Relaxed structures from a DFT study of Al on Hf's site in a stack of amorphous HfO2 between Ru(0001) electrodes

They can include metastable forms and reference structures, such as a clean host or a free molecule. Learned potentials proposed many of the starting structures, and made any amorphous part.

A periodic cell (AlHf42O86Ru75), relaxed in HSE06:
204
Lattice="9.7515 0 0 0.3751 9.7442 0 0.8912 0.2495 27.3937" pbc="T T T"
Ru 4.964 1.63 0.002
Ru 2.958 3.46 0.05
Ru 9.058 7.383 0.029
Ru 9.443 0.311 0.083
Ru 2.262 0.948 0.107
Ru 7.533 2.273 0.093
Ru 5.733 4.147 0.063
Ru 8.276 4.778 0.12
Ru 1.923 8.126 0.061
Ru 0.381 2.817 0.174
Ru 6.417 1.125 2.039
Ru 4.544 3.088 2.048
Ru 2.678 5.054 2.006
Ru 5.292 5.712 2.025
Ru 0.803 6.969 2.042
Ru 3.439 7.626 2.03
Ru 6.054 8.285 2.025
Ru 3.807 0.471 2.064
Ru 9.044 1.773 2.144
Ru 9.803 4.392 2.149
Ru 7.914 6.33 2.053
Ru 8.657 8.913 2.062
Ru 1.558 9.573 2.076
Ru 1.92 2.43 2.175
Ru 7.177 3.711 2.155
Ru 9.407 0.24 4.197
Ru 2.327 0.883 4.185
Ru 4.942 1.548 4.175
Ru 7.543 2.178 4.206
Ru 0.409 2.863 4.198
Ru 3.057 3.572 4.181
Ru 5.649 4.209 4.155
Ru 8.3 4.834 4.2
Ru 1.224 5.492 4.178
Ru 3.812 6.099 4.182
Ru 6.424 6.767 4.181
Ru 9.064 7.421 4.191
Ru 1.921 8.054 4.201
Ru 4.562 8.723 4.186
Ru 7.166 9.352 4.177
Ru 1.93 2.401 6.218
Ru 3.787 0.445 6.319
Ru 6.427 1.107 6.327
Ru 9.047 1.756 6.301
Ru 4.555 3.108 6.286
Ru 7.132 3.718 6.281
Ru 9.801 4.4 6.281
Ru 2.691 5.035 6.341
Ru 5.32 5.679 6.341
Ru 7.929 6.31 6.292
Ru 0.798 6.983 6.326
Ru 3.437 7.62 6.294
Ru 6.03 8.267 6.335
Ru 8.657 8.927 6.349
Ru 1.537 9.562 6.313
Ru 0.487 2.875 8.236
Ru 2.3 0.865 8.35
Ru 4.976 1.637 8.312
Ru 7.457 2.236 8.3
Ru 3.046 3.45 8.282
Ru 5.672 4.123 8.313
Ru 8.329 4.661 8.322
Ru 1.957 8.096 8.31
Ru 9.424 0.182 8.443
Ru 1.209 5.476 8.383
Ru 3.821 6.089 8.438
Ru 6.523 6.784 8.406
Ru 9.008 7.386 8.357
Ru 4.495 8.709 8.38
Ru 7.096 9.406 8.384
O 1.862 2.376 9.777
O 8.843 3.583 10.136
O 7.706 7.105 10.246
O 6.519 0.229 10.454
O 1.307 5.304 10.496
O 9.257 0.222 10.703
O 3.807 5.901 10.657
Hf 8.964 5.534 10.935
Hf 2.181 7.277 10.889
Hf 9.842 2.104 11.018
Hf 2.943 3.867 11.053
Hf 5.76 6.302 11.092
Hf 4.562 0.191 11.162
O 4.172 2.156 11.434
Hf 8.197 8.764 11.54
O 7.065 4.893 11.592
O 9.968 7.384 11.578
O 3.041 9.005 11.726
O 5.932 8.163 11.849
O 1.403 3.178 12.114
O 3.725 4.213 12.832
O 9.15 2.027 12.941
O 9.251 4.885 12.911
O 2.321 6.619 12.857
O 8.042 7.099 13.066
O 5.477 6.034 13.17
O 4.613 0.356 13.25
O 7.723 9.6 13.411
Hf 4.442 2.455 13.671
O 6.475 2.886 13.712
Hf 7.301 4.84 13.696
Hf 10.168 6.603 13.694
O 2.435 1.64 13.816
Hf 2.925 9.345 13.787
Hf 6.271 7.981 13.942
Hf 0.9 2.939 14.153
Hf 3.621 5.847 14.257
O 4.219 7.892 14.339
O 1.091 8.488 14.283
Hf 7.928 1.505 14.486
O 1.589 4.894 14.527
O 8.482 3.719 15.169
O 4.329 4.188 15.205
O 6.885 6.246 15.159
O 9.864 1.407 15.392
O 4.532 1.683 15.605
O 9.734 6.495 15.669
O 6.21 8.7 15.876
O 2.687 9.658 15.954
O 2.695 6.722 16.082
O 1.864 2.995 16.197
O 7.411 1.631 16.405
Hf 0.95 8.256 16.396
Hf 1.374 5.083 16.615
O 8.734 8.679 16.582
Hf 4.698 9.725 16.714
Al 1.483 1.316 16.833
Hf 4.062 3.216 16.938
Hf 7.217 7.173 16.935
Hf 7.957 3.502 17.22
O 5.334 6.582 17.728
O 5.876 3.688 17.762
O 3.093 4.783 17.782
O 3.172 1.583 17.93
O 9.781 4.256 17.851
O 10.651 9.873 17.931
Hf 7.728 0.346 18.007
O 7.723 5.484 17.974
O 1.117 6.789 17.965
O 5.637 0.72 18.111
O 3.896 8.771 18.254
Hf 3.275 6.854 18.364
O 7.342 8.292 18.633
O 8.169 2.23 18.756
Hf 5.934 5.23 19.143
Hf 9.559 5.583 19.588
Hf 4.364 0.779 19.718
O 2.399 7.638 20.047
O 4.199 5.998 20.076
O 8.692 9.837 20.113
Hf 1.026 9.143 20.216
O 1.509 4.931 20.25
O 7.307 6.243 20.31
O 9.498 7.517 20.321
O 5.479 8.751 20.526
O 8.601 4.122 20.615
O 10.317 1.581 20.7
Hf 7.468 8.229 20.7
O 6.106 1.391 20.775
O 5.782 4.075 20.767
O 3.146 9.78 20.818
Hf 8.339 2.116 20.864
O 3.582 2.536 20.874
Hf 3.021 4.577 21.389
Hf 3.949 7.762 21.43
Hf 1.997 1.449 22.138
Hf 7.165 5.107 22.061
Hf 5.308 2.499 22.256
O 5.773 6.769 22.274
O 1.151 9.194 22.271
O 2.81 6.294 22.493
O 7.302 3.097 22.553
O 1.889 3.453 22.742
O 8.899 5.892 22.728
O 7.637 8.543 22.808
O 8.726 1.236 22.868
O 3.969 1.191 23.019
O 4.558 4.235 23.009
O 4.027 8.369 23.418
Hf 9.356 9.095 23.63
O 1.698 1.287 24.206
O 6.876 5.309 24.178
Hf 6.098 7.455 24.156
Hf 7.925 2.223 24.44
Hf 2.578 6.966 24.386
O 5.924 2.382 24.483
O 10.301 7.503 24.513
O 9.302 3.681 24.585
Hf 9.063 5.815 24.652
Hf 3.569 0.292 24.776
Hf 1.581 3.258 24.779
Hf 5.21 4.302 24.938
O 1.617 5.326 25.135
O 4.514 6.312 25.122
O 8.39 0.408 25.285
O 7.788 7.335 25.313
O 5.645 9.095 25.318
O 3.504 3.357 25.414
O 2.684 8.64 25.492
Ru 4.674 6.343 27.324
Ru 7.393 7.022 27.348
Ru 1.979 5.632 27.35
Ru 5.468 9.002 27.376
Ru 8.125 9.677 27.354

A periodic cell (AlHf42O86Ru75), relaxed in HSE06:
204
Lattice="9.7515 0 0 0.3751 9.7442 0 0.8912 0.2495 27.3937" pbc="T T T"
Ru 9.069 7.406 0.001
Ru 1.935 8.148 0.044
Ru 9.432 0.325 0.062
Ru 2.262 0.969 0.098
Ru 7.533 2.294 0.093
Ru 2.96 3.48 0.051
Ru 5.745 4.171 0.072
Ru 8.277 4.793 0.122
Ru 0.391 2.836 0.169
Ru 3.806 0.492 2.048
Ru 6.416 1.143 2.029
Ru 4.543 3.105 2.044
Ru 2.676 5.074 1.999
Ru 5.287 5.731 2.025
Ru 7.917 6.349 2.046
Ru 0.803 6.989 2.024
Ru 3.435 7.647 2.021
Ru 6.051 8.303 2.025
Ru 8.658 8.932 2.044
Ru 9.043 1.791 2.138
Ru 9.8 4.41 2.142
Ru 1.55 9.59 2.058
Ru 1.914 2.45 2.158
Ru 7.174 3.729 2.161
Ru 5.64 4.23 4.149
Ru 9.402 0.257 4.18
Ru 2.323 0.9 4.168
Ru 4.937 1.564 4.161
Ru 7.535 2.196 4.195
Ru 0.404 2.881 4.185
Ru 3.049 3.59 4.169
Ru 8.293 4.855 4.189
Ru 1.22 5.514 4.164
Ru 3.805 6.118 4.173
Ru 6.418 6.785 4.17
Ru 9.06 7.441 4.172
Ru 1.914 8.073 4.184
Ru 4.554 8.743 4.174
Ru 7.16 9.37 4.163
Ru 1.924 2.415 6.198
Ru 3.773 0.463 6.302
Ru 6.421 1.125 6.311
Ru 9.032 1.77 6.281
Ru 4.544 3.124 6.27
Ru 7.12 3.736 6.264
Ru 9.789 4.425 6.258
Ru 2.677 5.053 6.329
Ru 5.305 5.698 6.329
Ru 7.915 6.335 6.275
Ru 0.785 7.001 6.314
Ru 3.427 7.635 6.283
Ru 6.019 8.287 6.322
Ru 8.642 8.945 6.328
Ru 1.527 9.584 6.296
Ru 0.466 2.896 8.204
Ru 2.293 0.864 8.341
Ru 4.966 1.652 8.294
Ru 7.443 2.262 8.285
Ru 3.038 3.469 8.261
Ru 5.651 4.138 8.3
Ru 8.315 4.692 8.293
Ru 9.003 7.399 8.334
Ru 1.941 8.114 8.292
Ru 9.401 0.184 8.424
Ru 1.184 5.49 8.376
Ru 3.797 6.104 8.431
Ru 6.503 6.804 8.391
Ru 4.478 8.727 8.361
Ru 7.078 9.423 8.368
O 1.83 2.377 9.71
O 8.758 3.625 10.073
O 7.618 7.117 10.251
O 6.449 0.239 10.453
O 1.247 5.307 10.523
O 9.195 0.156 10.668
O 3.731 5.909 10.669
Hf 2.091 7.272 10.848
Hf 9.696 2.059 10.878
Hf 8.89 5.556 10.915
Hf 2.869 3.865 10.986
Hf 5.688 6.32 11.077
Hf 4.495 0.214 11.163
O 4.085 2.183 11.457
Hf 8.105 8.762 11.532
O 7.006 4.907 11.573
O 9.889 7.381 11.565
O 2.983 9.028 11.622
O 5.846 8.169 11.868
O 1.275 3.101 11.979
O 8.825 2.154 12.723
O 3.499 4.224 12.831
O 9.185 4.886 12.91
O 2.262 6.879 12.935
O 5.394 5.984 13.134
O 7.991 7.108 13.066
O 4.416 0.363 13.243
O 7.598 9.601 13.396
Hf 4.252 2.464 13.673
O 6.295 2.87 13.713
Hf 7.152 4.815 13.676
Hf 2.854 9.094 13.682
Hf 10.266 3.215 13.834
Hf 10.055 6.703 13.756
O 2.206 1.655 13.894
Hf 6.229 7.95 13.979
Hf 3.539 5.815 14.263
O 4.199 7.817 14.333
O 0.941 8.544 14.342
Hf 7.758 1.525 14.434
O 1.473 4.95 14.452
O 9.737 1.584 15.089
O 8.367 3.73 15.084
O 6.827 6.232 15.132
O 4.336 4.197 15.174
Al 1.659 1.468 15.61
O 4.341 1.662 15.599
O 9.663 6.47 15.734
O 6.136 8.661 15.888
O 2.619 9.613 15.884
O 2.622 6.662 16.035
O 1.954 3.053 16.199
O 7.434 1.572 16.402
O 8.704 8.691 16.445
Hf 0.942 8.217 16.537
Hf 1.34 5.035 16.604
Hf 4.717 9.766 16.844
Hf 7.241 7.153 16.93
Hf 4.053 3.233 16.971
Hf 7.958 3.415 17.25
O 5.894 3.648 17.79
O 9.77 4.19 17.832
O 3.078 4.769 17.783
O 5.366 6.584 17.799
O 7.721 5.42 17.927
O 1.111 6.667 18.015
O 3.642 8.652 18.015
Hf 7.893 0.224 18.057
O 3.631 1.635 18.14
O 5.79 0.426 18.219
O 10.401 9.452 18.188
Hf 3.279 6.771 18.407
O 7.617 8.114 18.664
O 8.187 2.164 18.793
Hf 5.995 5.199 19.163
Hf 9.594 5.568 19.579
Hf 4.55 0.862 19.824
O 4.26 5.958 20.118
O 2.477 7.628 20.088
O 1.562 4.932 20.244
Hf 1.052 9.085 20.227
O 7.441 6.15 20.291
O 8.687 9.786 20.26
O 9.583 7.45 20.455
O 5.577 8.711 20.458
O 10.375 1.504 20.72
O 8.718 4.07 20.669
O 5.893 4.072 20.819
Hf 7.53 8.134 20.769
O 3.296 9.786 20.839
O 6.205 1.441 20.873
Hf 8.397 2.075 20.912
O 3.661 2.584 20.953
Hf 3.044 4.593 21.414
Hf 4.041 7.779 21.418
Hf 2.069 1.424 22.14
Hf 7.301 5.078 22.071
O 5.954 6.817 22.213
Hf 5.369 2.558 22.336
O 1.293 9.184 22.367
O 2.877 6.324 22.508
O 7.379 3.095 22.626
O 1.906 3.449 22.746
O 9.006 5.892 22.785
O 8.838 1.263 22.935
O 7.737 8.553 22.878
O 4.06 1.193 23.035
O 4.597 4.282 23.051
O 4.168 8.362 23.42
Hf 9.474 9.117 23.66
Hf 6.18 7.48 24.134
O 1.801 1.304 24.231
O 6.927 5.341 24.177
Hf 2.63 6.985 24.386
Hf 7.987 2.232 24.496
O 5.976 2.411 24.548
O 10.336 7.531 24.649
O 9.356 3.691 24.659
Hf 9.112 5.83 24.708
Hf 3.66 0.295 24.774
Hf 1.646 3.271 24.762
Hf 5.267 4.354 24.971
O 1.675 5.345 25.139
O 4.558 6.344 25.135
O 8.493 0.421 25.341
O 5.733 9.11 25.335
O 3.554 3.4 25.425
O 7.812 7.334 25.366
O 2.759 8.66 25.472
Ru 1.985 5.642 27.341
Ru 4.681 6.368 27.324
Ru 5.854 1.903 27.376
Ru 7.394 7.035 27.362
Ru 5.48 9.016 27.375
Ru 8.129 9.689 27.353

A periodic cell (Hf43O86Ru75), relaxed in HSE06:
204
Lattice="9.7515 0 0 0.3751 9.7442 0 0.8912 0.2495 27.3937" pbc="T T T"
Ru 4.955 1.625 0.003
Ru 2.954 3.459 0.041
Ru 9.056 7.381 0.043
Ru 9.44 0.315 0.083
Ru 2.29 0.941 0.106
Ru 7.534 2.272 0.088
Ru 5.735 4.146 0.058
Ru 8.278 4.783 0.116
Ru 1.926 8.128 0.059
Ru 0.375 2.821 0.175
Ru 6.422 1.134 2.043
Ru 4.548 3.089 2.045
Ru 2.682 5.055 2.004
Ru 5.296 5.711 2.022
Ru 0.808 6.97 2.043
Ru 3.441 7.627 2.029
Ru 6.059 8.283 2.027
Ru 3.812 0.47 2.063
Ru 9.041 1.771 2.149
Ru 9.806 4.396 2.146
Ru 7.916 6.328 2.054
Ru 8.663 8.915 2.066
Ru 1.561 9.574 2.081
Ru 1.925 2.427 2.167
Ru 7.186 3.708 2.171
Ru 9.414 0.241 4.194
Ru 2.337 0.876 4.179
Ru 4.944 1.548 4.174
Ru 7.545 2.181 4.207
Ru 0.41 2.867 4.193
Ru 3.064 3.574 4.175
Ru 5.654 4.211 4.155
Ru 8.305 4.837 4.2
Ru 1.229 5.492 4.176
Ru 3.815 6.097 4.183
Ru 6.427 6.768 4.182
Ru 9.068 7.419 4.193
Ru 1.923 8.057 4.202
Ru 4.569 8.723 4.186
Ru 7.168 9.353 4.176
Ru 1.943 2.397 6.196
Ru 3.791 0.442 6.32
Ru 6.433 1.11 6.324
Ru 9.048 1.753 6.292
Ru 4.562 3.108 6.288
Ru 7.139 3.721 6.285
Ru 9.804 4.406 6.282
Ru 2.693 5.036 6.341
Ru 5.322 5.683 6.343
Ru 7.933 6.309 6.292
Ru 0.802 6.982 6.33
Ru 3.441 7.621 6.298
Ru 6.033 8.27 6.335
Ru 8.662 8.927 6.347
Ru 1.541 9.565 6.309
Ru 0.514 2.867 8.204
Ru 2.301 0.874 8.347
Ru 4.986 1.645 8.312
Ru 7.456 2.241 8.301
Ru 3.05 3.447 8.279
Ru 5.676 4.122 8.316
Ru 8.339 4.655 8.332
Ru 1.955 8.1 8.311
Ru 9.426 0.184 8.443
Ru 1.202 5.476 8.388
Ru 3.817 6.096 8.444
Ru 6.521 6.795 8.405
Ru 9.015 7.389 8.359
Ru 4.508 8.69 8.392
Ru 7.099 9.413 8.379
O 1.855 2.384 9.768
O 8.749 3.613 10.185
O 7.697 7.137 10.251
O 6.5 0.273 10.445
O 1.274 5.338 10.524
O 9.238 0.212 10.698
O 3.756 5.92 10.696
Hf 9.799 2.108 10.94
Hf 8.91 5.544 10.946
Hf 2.13 7.297 10.878
Hf 2.926 3.898 11.015
Hf 4.532 0.204 11.126
Hf 5.707 6.385 11.05
O 4.143 2.181 11.446
Hf 8.157 8.796 11.541
O 6.978 4.972 11.592
O 9.93 7.395 11.624
O 3.021 9.025 11.7
O 5.922 8.218 11.848
O 1.338 3.231 12.021
O 9.151 2.037 12.905
O 3.578 4.207 12.893
O 9.145 4.927 12.951
O 2.308 6.82 12.954
O 7.994 7.182 13.11
O 4.577 0.334 13.242
O 5.375 6.133 13.15
O 7.676 9.672 13.409
Hf 4.395 2.419 13.611
O 6.394 2.871 13.556
O 2.371 1.562 13.681
Hf 7.16 4.885 13.692
Hf 10.088 6.647 13.721
Hf 2.846 9.269 13.757
Hf 0.975 2.962 14.005
Hf 6.248 8.066 13.968
Hf 3.61 5.886 14.272
Hf 7.849 1.626 14.408
O 0.99 8.515 14.401
O 1.506 4.969 14.481
O 4.201 7.973 14.517
O 6.821 6.303 15.146
O 8.162 3.75 15.162
O 4.544 4.308 15.177
O 9.82 1.641 15.36
O 4.543 1.675 15.564
O 9.651 6.459 15.735
O 2.175 3.1 15.891
O 6.273 8.697 15.95
O 2.574 9.763 15.958
O 2.613 6.694 16.109
O 7.43 1.517 16.387
Hf 0.999 8.207 16.478
Hf 1.34 5.025 16.57
O 8.785 8.636 16.652
Hf 4.648 9.669 16.651
Hf 4.172 3.265 16.831
Hf 7.36 7.095 16.91
Hf 1.292 1.63 17.048
Hf 7.945 3.367 17.194
O 9.991 3.52 17.504
O 3.065 4.717 17.725
O 5.41 6.478 17.747
O 5.928 3.653 17.787
O 3.204 1.679 17.971
O 7.974 5.365 17.99
O 1.024 6.561 18.04
O 3.723 8.621 18.023
Hf 7.628 0.252 18.053
O 5.564 0.624 18.113
O 10.594 9.74 18.083
Hf 3.295 6.727 18.388
O 7.376 8.166 18.671
O 8.101 2.121 18.784
Hf 6.039 5.191 19.165
Hf 9.577 5.681 19.734
Hf 4.396 0.865 19.772
O 2.415 7.62 20.03
O 4.259 5.952 20.086
O 1.538 4.899 20.235
O 8.647 9.783 20.181
O 7.398 6.199 20.321
Hf 1.028 9.134 20.265
O 9.522 7.517 20.496
O 5.46 8.765 20.454
O 8.651 4.072 20.597
O 10.335 1.554 20.665
O 6.095 1.392 20.809
O 5.857 4.035 20.766
Hf 7.405 8.184 20.778
O 3.166 9.796 20.788
Hf 8.35 2.089 20.885
O 3.608 2.558 20.898
Hf 3.027 4.562 21.425
Hf 3.964 7.768 21.418
Hf 7.193 5.073 22.081
Hf 2 1.444 22.166
O 5.881 6.853 22.203
Hf 5.327 2.511 22.319
O 1.23 9.23 22.307
O 2.837 6.301 22.48
O 7.333 3.075 22.577
O 8.943 5.839 22.692
O 1.905 3.446 22.756
O 7.661 8.586 22.844
O 8.804 1.26 22.889
O 3.969 1.192 23.028
O 4.631 4.277 22.991
O 4.066 8.362 23.397
Hf 9.397 9.116 23.65
O 1.722 1.295 24.234
O 6.904 5.35 24.156
Hf 6.143 7.478 24.156
Hf 2.615 6.958 24.384
O 10.338 7.491 24.434
Hf 7.959 2.226 24.482
O 5.946 2.393 24.49
O 9.325 3.692 24.576
Hf 9.107 5.821 24.64
Hf 3.578 0.287 24.799
Hf 1.598 3.258 24.832
Hf 5.267 4.331 24.982
O 1.617 5.338 25.126
O 4.552 6.327 25.111
O 8.425 0.398 25.293
O 7.836 7.351 25.304
O 5.667 9.096 25.314
O 3.532 3.447 25.383
O 2.695 8.631 25.477
Ru 1.982 5.638 27.346
Ru 4.682 6.349 27.324
Ru 7.401 7.021 27.346
Ru 5.473 8.998 27.379
Ru 8.136 9.68 27.363
